Relaxed structures from a DFT study of the etch step (*O)SiF3 + FNO(g) → *ONO + SiF4(g) (FNO breaking the last Si-O back bond; once the site has reacted with 2 HF) on α-cristobalite SiO2(101) with 4.9 F per nm²

They can include metastable forms, forms that only their symmetry keeps from distorting, and reference structures, such as a clean host or a free molecule. Many lattices were held, and may come from another functional. Learned potentials proposed many of the starting structures, and made any amorphous part.

A slab (11 F, 10 H, 1 N, 57 O and 32 Si atoms), relaxed in r2SCAN+rVV10 with the first 40 atoms held:
111
Lattice="12.8567 0 0 -2.0524 12.6918 0 0 0 25" pbc="T T F"
H 7.08 2.814 6
H 3.353 5.987 6
H -0.375 9.16 6
H 8.755 12.333 6
H 1.73 0.184 6.474
H 10.859 3.357 6.474
H 7.132 6.53 6.474
H 3.405 9.703 6.474
O 5.86 1.102 7.332
O 2.133 4.275 7.332
O 11.262 7.448 7.332
O 7.535 10.621 7.332
Si 6.589 2.542 7.355
Si 2.862 5.715 7.355
Si -0.866 8.888 7.355
Si 8.264 12.061 7.355
Si 2.254 0.295 7.843
O 9.267 0.518 7.774
Si 11.383 3.467 7.843
O 5.539 3.691 7.774
Si 7.656 6.64 7.843
O 1.812 6.864 7.774
Si 3.929 9.813 7.843
O 10.941 10.037 7.774
O 0 2.816 7.898
O 9.129 5.989 7.898
O 5.402 9.162 7.898
O 1.675 12.335 7.898
Si 5.232 0.017 8.345
O 2.383 1.84 8.29
Si 1.505 3.19 8.345
O 11.512 5.013 8.29
Si 10.634 6.363 8.345
O 7.785 8.186 8.29
Si 6.907 9.536 8.345
O 4.058 11.358 8.29
O 7.806 2.577 8.414
O 4.078 5.75 8.414
O 0.351 8.923 8.414
O 9.481 12.096 8.414
Si 5.377 4.891 8.846
Si 1.651 8.066 8.844
Si 10.781 11.239 8.844
Si 9.096 1.712 8.853
O 10.406 2.667 8.871
O 6.683 5.846 8.868
O 2.956 9.019 8.868
O -0.775 12.197 8.868
O 5.266 0.664 9.818
O 1.557 3.848 9.821
O 10.673 6.998 9.832
O 6.913 10.198 9.822
O 8.875 1.116 10.348
O 5.185 4.294 10.335
O 1.461 7.472 10.333
O 10.595 10.639 10.33
Si 4.775 0.383 11.33
O 0.454 2.057 11.333
Si 1.084 3.539 11.33
O 9.481 5.231 11.327
Si 10.179 6.686 11.336
O 5.862 8.285 11.25
Si 6.435 9.802 11.308
O 2.061 11.596 11.347
O 11.127 0.648 11.631
O 3.63 1.461 11.739
Si 9.637 1.247 11.764
O 7.336 3.755 11.803
Si 5.848 4.375 11.809
O -0.013 4.63 11.788
O 3.611 6.958 11.8
Si 2.127 7.599 11.801
O 9.1 7.787 11.803
O -0.106 10.128 11.802
Si -1.595 10.75 11.8
O 5.267 10.825 11.783
Si 12.584 0.954 12.246
O 9.732 2.788 12.231
H 6.81 0.182 12.278
Si 8.828 4.116 12.283
O 5.958 5.904 12.318
Si 5.122 7.271 12.257
O 2.267 9.141 12.262
O 7.694 9.916 12.317
Si 1.387 10.49 12.295
O -1.468 12.292 12.271
O 5.96 0.627 12.385
O 2.327 3.641 12.355
O 11.429 6.748 12.355
H 4.978 10.706 12.698
Si 3.557 2.69 12.778
O 4.921 3.543 12.829
Si -0.147 5.881 12.802
O 1.185 6.784 12.822
Si 8.97 9.054 12.797
O 10.326 9.915 12.805
O 8.853 0.399 12.911
F 12.446 1.527 13.707
F 5.114 7.944 13.686
F 8.805 4.658 13.762
F 1.351 11.036 13.771
F 3.312 2.148 14.234
F 8.686 11.842 14.201
F -0.38 5.351 14.26
F 8.711 8.553 14.261
Si 7.216 12.403 14.309
F 6.282 11.18 14.601
N 6.594 2.066 15.021
F 6.701 0.487 15.108
F 9.311 0.74 15.484
O 5.806 2.432 15.733

A slab (11 F, 10 H, 1 N, 57 O and 32 Si atoms), relaxed in r2SCAN+rVV10 with the first 40 atoms held:
111
Lattice="12.8567 0 0 -2.0524 12.6918 0 0 0 25" pbc="T T F"
H 7.08 2.814 6
H 3.353 5.987 6
H -0.375 9.16 6
H 8.755 12.333 6
H 1.73 0.184 6.474
H 10.859 3.357 6.474
H 7.132 6.53 6.474
H 3.405 9.703 6.474
O 5.86 1.102 7.332
O 2.133 4.275 7.332
O 11.262 7.448 7.332
O 7.535 10.621 7.332
Si 6.589 2.542 7.355
Si 2.862 5.715 7.355
Si -0.866 8.888 7.355
Si 8.264 12.061 7.355
Si 2.254 0.295 7.843
O 9.267 0.518 7.774
Si 11.383 3.467 7.843
O 5.539 3.691 7.774
Si 7.656 6.64 7.843
O 1.812 6.864 7.774
Si 3.929 9.813 7.843
O 10.941 10.037 7.774
O 0 2.816 7.898
O 9.129 5.989 7.898
O 5.402 9.162 7.898
O 1.675 12.335 7.898
Si 5.232 0.017 8.345
O 2.383 1.84 8.29
Si 1.505 3.19 8.345
O 11.512 5.013 8.29
Si 10.634 6.363 8.345
O 7.785 8.186 8.29
Si 6.907 9.536 8.345
O 4.058 11.358 8.29
O 7.806 2.577 8.414
O 4.078 5.75 8.414
O 0.351 8.923 8.414
O 9.481 12.096 8.414
Si 5.377 4.892 8.845
Si 1.65 8.066 8.843
Si 10.78 11.238 8.849
Si 9.098 1.712 8.856
O 10.405 2.67 8.869
O 6.683 5.844 8.869
O 2.954 9.021 8.868
O -0.772 12.194 8.866
O 5.278 0.662 9.823
O 1.565 3.857 9.817
O 10.671 6.985 9.836
O 6.887 10.201 9.819
O 8.873 1.113 10.343
O 5.18 4.294 10.335
O 1.455 7.473 10.331
O 10.604 10.646 10.339
Si 4.768 0.367 11.32
O 0.46 2.036 11.284
Si 1.074 3.522 11.315
Si 10.19 6.673 11.346
O 5.901 8.253 11.25
Si 6.447 9.785 11.312
O 2.08 11.575 11.336
O 9.498 5.212 11.352
O 11.127 0.656 11.623
O 3.619 1.435 11.733
Si 9.621 1.207 11.776
O 7.335 3.748 11.796
Si 5.847 4.367 11.805
O -0.02 4.606 11.789
O 3.621 6.963 11.772
Si 2.131 7.587 11.796
O 9.121 7.776 11.817
O -0.106 10.147 11.823
Si -1.601 10.765 11.818
O 5.256 10.767 11.822
Si 12.576 0.968 12.242
H 6.825 0.209 12.29
O 9.71 2.754 12.254
O 2.321 3.625 12.345
Si 8.831 4.092 12.29
O 5.937 5.882 12.346
Si 5.127 7.265 12.254
O 2.255 9.124 12.277
O 7.729 9.913 12.279
Si 1.394 10.482 12.297
O -1.475 12.304 12.291
O 5.951 0.619 12.396
O 11.451 6.739 12.352
Si 3.546 2.676 12.756
O 4.929 3.5 12.817
Si -0.136 5.86 12.802
O 1.207 6.748 12.815
Si 8.979 9.05 12.804
O 10.332 9.918 12.823
H 5.045 10.689 12.762
O 8.782 0.35 12.857
F 12.507 1.621 13.672
F 5.096 7.944 13.679
F 8.772 4.627 13.773
F 1.397 11.056 13.767
F 3.323 2.123 14.218
F 8.645 12.238 14.196
F -0.365 5.335 14.262
F 8.709 8.539 14.261
Si 7.042 12.411 14.357
N 6.583 1.522 14.584
F 5.171 12.475 14.607
F 6.764 10.873 14.669
O 5.748 1.557 15.293
F 9.134 0.809 15.519

A slab (11 F, 10 H, 1 N, 57 O and 32 Si atoms), relaxed in r2SCAN+rVV10 with the first 40 atoms held:
111
Lattice="12.8567 0 0 -2.0524 12.6918 0 0 0 25" pbc="T T F"
H 7.08 2.814 6
H 3.353 5.987 6
H -0.375 9.16 6
H 8.755 12.333 6
H 1.73 0.184 6.474
H 10.859 3.357 6.474
H 7.132 6.53 6.474
H 3.405 9.703 6.474
O 5.86 1.102 7.332
O 2.133 4.275 7.332
O 11.262 7.448 7.332
O 7.535 10.621 7.332
Si 6.589 2.542 7.355
Si 2.862 5.715 7.355
Si -0.866 8.888 7.355
Si 8.264 12.061 7.355
Si 2.254 0.295 7.843
O 9.267 0.518 7.774
Si 11.383 3.467 7.843
O 5.539 3.691 7.774
Si 7.656 6.64 7.843
O 1.812 6.864 7.774
Si 3.929 9.813 7.843
O 10.941 10.037 7.774
O 0 2.816 7.898
O 9.129 5.989 7.898
O 5.402 9.162 7.898
O 1.675 12.335 7.898
Si 5.232 0.017 8.345
O 2.383 1.84 8.29
Si 1.505 3.19 8.345
O 11.512 5.013 8.29
Si 10.634 6.363 8.345
O 7.785 8.186 8.29
Si 6.907 9.536 8.345
O 4.058 11.358 8.29
O 7.806 2.577 8.414
O 4.078 5.75 8.414
O 0.351 8.923 8.414
O 9.481 12.096 8.414
Si 5.378 4.892 8.843
Si 1.65 8.066 8.844
Si 10.779 11.238 8.847
Si 9.096 1.708 8.866
O 10.405 2.666 8.868
O 6.682 5.845 8.869
O 2.955 9.019 8.868
O -0.774 12.195 8.868
O 5.238 0.675 9.814
O 1.563 3.846 9.822
O 10.705 7.035 9.814
O 6.918 10.183 9.829
O 5.194 4.287 10.333
O 1.456 7.463 10.328
O 10.588 10.639 10.332
O 8.861 1.134 10.369
O 9.42 5.274 11.192
O 5.794 8.304 11.233
Si 4.743 0.347 11.314
O 0.482 2.035 11.331
Si 1.091 3.524 11.329
Si 10.168 6.705 11.295
Si 6.427 9.799 11.315
O 2.004 11.575 11.292
O 11.114 0.689 11.599
Si 9.631 1.288 11.794
O 3.648 1.436 11.795
O 7.335 3.756 11.845
Si 5.844 4.389 11.806
O -0.012 4.605 11.791
O 3.581 6.94 11.826
Si 2.101 7.589 11.805
O 9.094 7.8 11.769
O -0.138 10.115 11.826
Si -1.624 10.747 11.813
O 5.311 10.858 11.831
H 4.717 12.645 12.071
Si 12.564 0.957 12.244
O 9.774 2.866 12.151
Si 8.855 4.173 12.206
O 5.997 0.489 12.321
O 2.344 3.638 12.347
O 5.944 5.918 12.304
Si 5.093 7.283 12.26
O 2.241 9.132 12.257
Si 1.364 10.48 12.281
O -1.501 12.286 12.286
O 11.384 6.691 12.353
O 7.656 9.862 12.36
Si 3.563 2.692 12.799
O 4.945 3.524 12.829
Si -0.172 5.854 12.803
O 1.141 6.783 12.817
Si 8.957 9.028 12.81
O 10.301 9.904 12.813
H 5.327 10.956 12.801
O 8.837 0.58 13.027
F 12.438 1.562 13.693
F 8.877 4.763 13.671
F 5.109 7.936 13.694
F 1.368 11.063 13.744
F 8.656 11.976 13.87
N 7.687 2.043 14.031
F 3.325 2.182 14.266
F -0.394 5.325 14.261
F 8.731 8.476 14.259
O 6.755 1.637 14.432
F 5.878 11.563 14.389
Si 7.289 12.325 14.613
F 9.209 1.061 15.361
F 7.646 11.503 15.942

A slab (11 F, 10 H, 1 N, 57 O and 32 Si atoms), relaxed in r2SCAN+rVV10 with the first 40 atoms held:
111
Lattice="12.8567 0 0 -2.0524 12.6918 0 0 0 25" pbc="T T F"
H 7.08 2.814 6
H 3.353 5.987 6
H -0.375 9.16 6
H 8.755 12.333 6
H 1.73 0.184 6.474
H 10.859 3.357 6.474
H 7.132 6.53 6.474
H 3.405 9.703 6.474
O 5.86 1.102 7.332
O 2.133 4.275 7.332
O 11.262 7.448 7.332
O 7.535 10.621 7.332
Si 6.589 2.542 7.355
Si 2.862 5.715 7.355
Si -0.866 8.888 7.355
Si 8.264 12.061 7.355
Si 2.254 0.295 7.843
O 9.267 0.518 7.774
Si 11.383 3.467 7.843
O 5.539 3.691 7.774
Si 7.656 6.64 7.843
O 1.812 6.864 7.774
Si 3.929 9.813 7.843
O 10.941 10.037 7.774
O 0 2.816 7.898
O 9.129 5.989 7.898
O 5.402 9.162 7.898
O 1.675 12.335 7.898
Si 5.232 0.017 8.345
O 2.383 1.84 8.29
Si 1.505 3.19 8.345
O 11.512 5.013 8.29
Si 10.634 6.363 8.345
O 7.785 8.186 8.29
Si 6.907 9.536 8.345
O 4.058 11.358 8.29
O 7.806 2.577 8.414
O 4.078 5.75 8.414
O 0.351 8.923 8.414
O 9.481 12.096 8.414
Si 5.378 4.892 8.844
Si 1.651 8.066 8.843
Si 10.78 11.239 8.844
Si 9.1 1.713 8.856
O 10.407 2.67 8.867
O 6.682 5.847 8.869
O 2.956 9.019 8.868
O -0.774 12.195 8.868
O 5.26 0.659 9.825
O 1.534 3.814 9.836
O 10.683 7.019 9.823
O 6.914 10.184 9.825
O 8.89 1.126 10.35
O 5.18 4.294 10.33
O 1.455 7.469 10.329
O 10.582 10.645 10.332
Si 4.696 0.386 11.313
O 0.247 2.105 11.341
Si 0.988 3.539 11.329
O 9.353 5.32 11.261
Si 10.126 6.736 11.308
O 5.772 8.336 11.272
Si 6.385 9.841 11.308
O 1.948 11.616 11.305
O 3.563 1.486 11.692
O -0.06 4.696 11.734
O 9.079 7.881 11.741
O 5.25 10.915 11.735
Si 9.531 1.32 11.825
Si 5.796 4.395 11.82
Si 2.081 7.62 11.812
Si -1.648 10.795 11.816
O 10.981 0.607 11.867
O 7.285 3.764 11.869
O 3.558 6.968 11.865
O -0.174 10.141 11.875
O 9.742 2.896 12.15
H 6.756 0.316 12.215
O 2.222 9.169 12.243
O -1.519 12.346 12.247
Si 12.484 0.979 12.312
Si 8.793 4.188 12.253
O 5.919 5.93 12.306
Si 5.077 7.298 12.285
Si 1.337 10.511 12.297
O 5.845 0.573 12.425
O 2.207 3.596 12.387
O 11.336 6.752 12.377
O 7.612 9.939 12.357
H 5.146 11.02 12.689
Si 3.484 2.687 12.768
O 4.827 3.575 12.809
Si -0.21 5.908 12.788
O 1.1 6.841 12.825
Si 8.916 9.1 12.782
O 10.237 10.009 12.83
O 8.54 0.666 12.954
F 8.833 4.758 13.723
F 5.109 7.935 13.729
F 12.485 1.533 13.788
F 1.365 11.069 13.77
N 7.936 1.784 14.035
F 3.274 2.105 14.212
F -0.418 5.335 14.234
F 8.671 8.542 14.234
O 7.225 1.278 14.746
F 5.945 10.841 14.674
F 8.446 11.44 14.695
Si 7.177 11.206 15.574
F 6.856 12.53 16.339
F 7.43 10.061 16.596

A slab (11 F, 10 H, 1 N, 57 O and 32 Si atoms), relaxed in r2SCAN+rVV10 with the first 40 atoms held:
111
Lattice="12.8567 0 0 -2.0524 12.6918 0 0 0 25" pbc="T T F"
H 7.08 2.814 6
H 3.353 5.987 6
H -0.375 9.16 6
H 8.755 12.333 6
H 1.73 0.184 6.474
H 10.859 3.357 6.474
H 7.132 6.53 6.474
H 3.405 9.703 6.474
O 5.86 1.102 7.332
O 2.133 4.275 7.332
O 11.262 7.448 7.332
O 7.535 10.621 7.332
Si 6.589 2.542 7.355
Si 2.862 5.715 7.355
Si -0.866 8.888 7.355
Si 8.264 12.061 7.355
Si 2.254 0.295 7.843
O 9.267 0.518 7.774
Si 11.383 3.467 7.843
O 5.539 3.691 7.774
Si 7.656 6.64 7.843
O 1.812 6.864 7.774
Si 3.929 9.813 7.843
O 10.941 10.037 7.774
O 0 2.816 7.898
O 9.129 5.989 7.898
O 5.402 9.162 7.898
O 1.675 12.335 7.898
Si 5.232 0.017 8.345
O 2.383 1.84 8.29
Si 1.505 3.19 8.345
O 11.512 5.013 8.29
Si 10.634 6.363 8.345
O 7.785 8.186 8.29
Si 6.907 9.536 8.345
O 4.058 11.358 8.29
O 7.806 2.577 8.414
O 4.078 5.75 8.414
O 0.351 8.923 8.414
O 9.481 12.096 8.414
Si 9.098 1.713 8.848
Si 5.376 4.892 8.845
Si 1.651 8.066 8.844
Si 10.78 11.238 8.846
O 10.406 2.671 8.871
O 6.685 5.84 8.869
O 2.954 9.019 8.866
O -0.776 12.198 8.867
O 5.237 0.668 9.822
O 1.552 3.856 9.817
O 10.663 7 9.832
O 6.962 10.179 9.821
O 8.884 1.111 10.339
O 5.176 4.295 10.336
O 1.46 7.465 10.33
O 10.601 10.643 10.335
Si 4.732 0.365 11.323
Si 1.074 3.584 11.33
Si 10.154 6.752 11.341
O 5.847 8.311 11.26
Si 6.372 9.85 11.294
O 1.927 11.624 11.3
O 0.431 2.109 11.366
O 9.438 5.302 11.38
O 11.123 0.659 11.661
O 5.105 10.735 11.674
Si 9.63 1.261 11.757
O 3.653 1.483 11.798
O 7.326 3.768 11.807
Si 5.842 4.404 11.804
O -0.016 4.686 11.773
O 3.601 6.978 11.818
Si 2.12 7.622 11.8
O 9.098 7.892 11.769
Si -1.626 10.782 11.819
O -0.163 10.106 11.885
H 5.036 11.673 11.924
O 9.728 2.814 12.2
O 2.241 9.168 12.233
O -1.448 12.333 12.245
O 6.047 0.401 12.253
Si 12.582 0.981 12.26
O 2.333 3.688 12.339
Si 8.817 4.136 12.287
O 5.951 5.929 12.307
Si 5.113 7.304 12.27
O 7.608 9.994 12.344
Si 1.349 10.501 12.294
O 11.408 6.801 12.358
Si 3.549 2.739 12.799
O 4.932 3.566 12.846
Si -0.166 5.93 12.796
O 1.168 6.824 12.831
Si 8.899 9.134 12.788
O 10.229 10.037 12.835
O 8.834 0.419 12.89
H 6.029 0.652 13.202
F 12.446 1.514 13.738
F 5.114 7.921 13.72
F 8.782 4.614 13.792
F 1.381 11.074 13.762
F -0.409 5.379 14.246
F 8.654 8.573 14.235
F 3.278 2.242 14.265
Si 7.007 12.502 14.353
F 8.441 11.877 14.491
F 5.931 11.413 14.649
F 6.146 1.117 14.747
N 6.749 2.649 15.017
F 8.952 0.951 15.431
O 6.478 2.965 16.048

A slab (11 F, 10 H, 1 N, 57 O and 32 Si atoms), relaxed in r2SCAN+rVV10 with the first 40 atoms held:
111
Lattice="12.8567 0 0 -2.0524 12.6918 0 0 0 25" pbc="T T F"
H 7.08 2.814 6
H 3.353 5.987 6
H -0.375 9.16 6
H 8.755 12.333 6
H 1.73 0.184 6.474
H 10.859 3.357 6.474
H 7.132 6.53 6.474
H 3.405 9.703 6.474
O 5.86 1.102 7.332
O 2.133 4.275 7.332
O 11.262 7.448 7.332
O 7.535 10.621 7.332
Si 6.589 2.542 7.355
Si 2.862 5.715 7.355
Si -0.866 8.888 7.355
Si 8.264 12.061 7.355
Si 2.254 0.295 7.843
O 9.267 0.518 7.774
Si 11.383 3.467 7.843
O 5.539 3.691 7.774
Si 7.656 6.64 7.843
O 1.812 6.864 7.774
Si 3.929 9.813 7.843
O 10.941 10.037 7.774
O 0 2.816 7.898
O 9.129 5.989 7.898
O 5.402 9.162 7.898
O 1.675 12.335 7.898
Si 5.232 0.017 8.345
O 2.383 1.84 8.29
Si 1.505 3.19 8.345
O 11.512 5.013 8.29
Si 10.634 6.363 8.345
O 7.785 8.186 8.29
Si 6.907 9.536 8.345
O 4.058 11.358 8.29
O 7.806 2.577 8.414
O 4.078 5.75 8.414
O 0.351 8.923 8.414
O 9.481 12.096 8.414
Si 5.377 4.891 8.846
Si 1.651 8.066 8.844
Si 10.781 11.239 8.845
Si 9.097 1.712 8.853
O 10.406 2.667 8.87
O 6.682 5.846 8.868
O 2.956 9.019 8.868
O -0.774 12.196 8.868
O 5.263 0.666 9.817
O 1.559 3.849 9.82
O 10.675 7.001 9.83
O 6.91 10.198 9.822
O 8.878 1.115 10.348
O 5.184 4.295 10.335
O 1.462 7.471 10.331
O 10.596 10.639 10.33
Si 4.78 0.384 11.332
O 0.46 2.057 11.335
Si 1.088 3.541 11.33
O 9.487 5.235 11.33
Si 10.185 6.69 11.336
O 5.871 8.284 11.257
Si 6.442 9.802 11.311
O 2.071 11.596 11.352
O 11.132 0.649 11.632
O 3.634 1.458 11.746
Si 9.643 1.25 11.763
O 7.34 3.758 11.793
Si 5.85 4.375 11.806
O -0.008 4.63 11.788
O 3.617 6.958 11.789
Si 2.133 7.598 11.798
O 9.108 7.79 11.806
O -0.099 10.129 11.792
Si -1.588 10.751 11.798
O 5.275 10.825 11.793
Si 12.59 0.954 12.246
O 9.738 2.792 12.226
H 6.819 0.18 12.266
Si 8.83 4.118 12.279
O 5.959 5.902 12.323
Si 5.125 7.27 12.259
O 2.272 9.139 12.259
O 7.704 9.921 12.316
Si 1.392 10.488 12.294
O -1.461 12.292 12.267
O 5.974 0.632 12.378
O 2.335 3.644 12.351
O 11.439 6.751 12.351
H 5.009 10.72 12.717
Si 3.561 2.69 12.781
O 4.927 3.54 12.826
Si -0.14 5.882 12.802
O 1.193 6.782 12.821
Si 8.978 9.058 12.8
O 10.335 9.917 12.807
O 8.856 0.407 12.91
F 12.454 1.524 13.709
F 5.106 7.941 13.688
F 8.797 4.656 13.76
F 1.348 11.026 13.773
F 3.315 2.157 14.239
F 8.681 11.846 14.204
F -0.377 5.354 14.259
F 8.717 8.56 14.265
Si 7.215 12.414 14.311
F 6.271 11.198 14.602
N 6.667 2.121 14.954
F 6.696 0.547 15.117
F 9.311 0.752 15.485
O 5.92 2.566 15.666

A slab (11 F, 10 H, 1 N, 57 O and 32 Si atoms), relaxed in r2SCAN+rVV10 with the first 40 atoms held:
111
Lattice="12.8567 0 0 -2.0524 12.6918 0 0 0 25" pbc="T T F"
H 7.08 2.814 6
H 3.353 5.987 6
H -0.375 9.16 6
H 8.755 12.333 6
H 1.73 0.184 6.474
H 10.859 3.357 6.474
H 7.132 6.53 6.474
H 3.405 9.703 6.474
O 5.86 1.102 7.332
O 2.133 4.275 7.332
O 11.262 7.448 7.332
O 7.535 10.621 7.332
Si 6.589 2.542 7.355
Si 2.862 5.715 7.355
Si -0.866 8.888 7.355
Si 8.264 12.061 7.355
Si 2.254 0.295 7.843
O 9.267 0.518 7.774
Si 11.383 3.467 7.843
O 5.539 3.691 7.774
Si 7.656 6.64 7.843
O 1.812 6.864 7.774
Si 3.929 9.813 7.843
O 10.941 10.037 7.774
O 0 2.816 7.898
O 9.129 5.989 7.898
O 5.402 9.162 7.898
O 1.675 12.335 7.898
Si 5.232 0.017 8.345
O 2.383 1.84 8.29
Si 1.505 3.19 8.345
O 11.512 5.013 8.29
Si 10.634 6.363 8.345
O 7.785 8.186 8.29
Si 6.907 9.536 8.345
O 4.058 11.358 8.29
O 7.806 2.577 8.414
O 4.078 5.75 8.414
O 0.351 8.923 8.414
O 9.481 12.096 8.414
Si 5.377 4.891 8.845
Si 1.651 8.066 8.844
Si 10.78 11.239 8.844
Si 9.097 1.712 8.853
O 10.406 2.667 8.87
O 6.682 5.846 8.868
O 2.956 9.019 8.868
O -0.775 12.196 8.868
O 5.26 0.663 9.819
O 1.559 3.847 9.821
O 10.678 7.004 9.829
O 6.915 10.197 9.823
O 8.881 1.114 10.348
O 5.185 4.294 10.333
O 1.462 7.468 10.331
O 10.591 10.637 10.328
O 5.859 8.287 11.248
Si 4.776 0.378 11.334
O 0.459 2.06 11.341
Si 1.092 3.542 11.333
O 9.484 5.243 11.324
Si 10.186 6.696 11.334
Si 6.437 9.802 11.309
O 2.052 11.595 11.346
O 11.135 0.645 11.633
Si 9.649 1.253 11.76
O 3.638 1.458 11.756
O 7.345 3.758 11.788
Si 5.855 4.377 11.803
O -0.004 4.633 11.79
O 3.615 6.954 11.795
Si 2.132 7.597 11.798
O 9.109 7.798 11.8
O -0.109 10.115 11.79
Si -1.594 10.748 11.796
O 5.273 10.83 11.786
H 6.82 0.165 12.245
Si 12.593 0.951 12.247
O 9.748 2.799 12.212
Si 8.836 4.12 12.272
O 5.965 5.905 12.314
Si 5.124 7.27 12.255
O 2.271 9.14 12.253
O 7.689 9.913 12.327
Si 1.381 10.483 12.288
O -1.455 12.29 12.261
O 5.972 0.606 12.38
O 2.34 3.644 12.352
O 11.437 6.752 12.352
H 4.996 10.724 12.707
Si 3.568 2.693 12.787
O 4.934 3.543 12.826
Si -0.141 5.884 12.804
O 1.191 6.786 12.824
Si 8.972 9.058 12.802
O 10.323 9.927 12.809
O 8.861 0.422 12.913
F 12.452 1.511 13.713
F 5.114 7.94 13.685
F 8.805 4.654 13.755
F 1.331 11.019 13.767
F 3.322 2.171 14.249
F 8.641 11.812 14.234
F -0.377 5.355 14.261
F 8.719 8.548 14.264
Si 7.2 12.442 14.325
F 6.202 11.274 14.634
N 6.769 2.301 14.927
F 6.715 0.739 15.131
F 9.338 0.8 15.478
O 6.072 2.806 15.65

A slab (7 F, 10 H, 1 N, 57 O and 31 Si atoms), relaxed in r2SCAN+rVV10 with the first 40 atoms held:
106
Lattice="12.8567 0 0 -2.0524 12.6918 0 0 0 25" pbc="T T F"
H 7.08 2.814 6
H 3.353 5.987 6
H -0.375 9.16 6
H 8.755 12.333 6
H 1.73 0.184 6.474
H 10.859 3.357 6.474
H 7.132 6.53 6.474
H 3.405 9.703 6.474
O 5.86 1.102 7.332
O 2.133 4.275 7.332
O 11.262 7.448 7.332
O 7.535 10.621 7.332
Si 6.589 2.542 7.355
Si 2.862 5.715 7.355
Si -0.866 8.888 7.355
Si 8.264 12.061 7.355
Si 2.254 0.295 7.843
O 9.267 0.518 7.774
Si 11.383 3.467 7.843
O 5.539 3.691 7.774
Si 7.656 6.64 7.843
O 1.812 6.864 7.774
Si 3.929 9.813 7.843
O 10.941 10.037 7.774
O 0 2.816 7.898
O 9.129 5.989 7.898
O 5.402 9.162 7.898
O 1.675 12.335 7.898
Si 5.232 0.017 8.345
O 2.383 1.84 8.29
Si 1.505 3.19 8.345
O 11.512 5.013 8.29
Si 10.634 6.363 8.345
O 7.785 8.186 8.29
Si 6.907 9.536 8.345
O 4.058 11.358 8.29
O 7.806 2.577 8.414
O 4.078 5.75 8.414
O 0.351 8.923 8.414
O 9.481 12.096 8.414
Si 9.104 1.718 8.843
Si 5.377 4.892 8.845
Si 1.651 8.066 8.845
Si 10.78 11.238 8.845
O 10.408 2.674 8.868
O 6.684 5.841 8.867
O 2.955 9.018 8.866
O -0.774 12.194 8.867
O 5.26 0.641 9.837
O 1.534 3.83 9.829
O 10.658 6.998 9.833
O 6.937 10.168 9.83
O 8.903 1.121 10.329
O 5.172 4.294 10.332
O 1.452 7.47 10.331
O 10.582 10.647 10.333
O 5.823 8.265 11.235
Si 4.66 0.348 11.309
O 0.225 2.135 11.32
Si 0.974 3.567 11.316
O 9.305 5.359 11.349
Si 10.097 6.769 11.327
Si 6.322 9.812 11.286
O 1.847 11.616 11.293
O 3.58 1.504 11.664
O -0.075 4.722 11.72
O 9.08 7.957 11.721
O 5.023 10.657 11.663
Si 9.536 1.312 11.803
Si 5.779 4.385 11.827
Si 2.072 7.63 11.818
Si -1.683 10.82 11.828
O 10.989 0.617 11.905
O 7.263 3.738 11.87
O 3.553 6.991 11.869
O -0.236 10.118 11.943
H 4.932 11.56 11.996
O 9.715 2.886 12.148
O -1.5 12.379 12.216
Si 12.5 1.007 12.306
Si 8.761 4.174 12.287
O 5.893 5.907 12.336
Si 5.081 7.294 12.281
O 2.176 9.176 12.254
Si 1.286 10.508 12.317
O 5.815 0.273 12.438
O 2.195 3.604 12.375
O 11.322 6.784 12.38
O 7.524 9.984 12.371
H 6.588 0.851 12.522
O 8.481 0.608 12.835
Si 3.462 2.683 12.757
O 4.82 3.545 12.811
Si -0.23 5.928 12.783
O 1.093 6.839 12.828
Si 8.849 9.158 12.776
O 10.134 10.124 12.845
F 5.127 7.953 13.712
F 12.533 1.56 13.781
F 8.778 4.666 13.783
F 1.338 11.095 13.777
N 7.064 12.405 14.065
F 3.229 2.078 14.186
F -0.448 5.338 14.222
F 8.635 8.564 14.215
O 6.227 11.965 14.679
